Relaxed crystal structures

Sc5Bi4Te (I4/m), relaxed in r2SCAN:
{"group": "I4/m", "cell": {"a": 9.458, "c": 5.992}, "sites": [["Sc", "2a", 0, 0, 0], ["Sc", "8h", 0.1979, 0.3991, 0], ["Bi", "8h", 0.1005, 0.7007, 0], ["Te", "2b", 0, 0, 0.5]]}

ScAg2In4 (P4/mmm), relaxed in r2SCAN:
{"group": "P4/mmm", "cell": {"a": 4.659, "c": 7.121}, "sites": [["Sc", "1a", 0, 0, 0], ["Ag", "1b", 0, 0, 0.5], ["Ag", "1c", 0.5, 0.5, 0], ["In", "4i", 0, 0.5, 0.2711]]}

ScAg2In4 (I4/mmm), relaxed in r2SCAN:
{"group": "I4/mmm", "cell": {"a": 7.499, "c": 5.491}, "sites": [["Sc", "2a", 0, 0, 0], ["Ag", "4d", 0, 0.5, 0.25], ["In", "8h", 0.2992, 0.2992, 0]]}

TmSc4Ag5 (P4/mmm), relaxed in r2SCAN:
{"group": "P4/mmm", "cell": {"a": 3.442, "c": 17.245}, "sites": [["Tm", "1a", 0, 0, 0], ["Sc", "2g", 0, 0, 0.2054], ["Sc", "2g", 0, 0, 0.4019], ["Ag", "1d", 0.5, 0.5, 0.5], ["Ag", "2h", 0.5, 0.5, 0.1092], ["Ag", "2h", 0.5, 0.5, 0.3035]]}
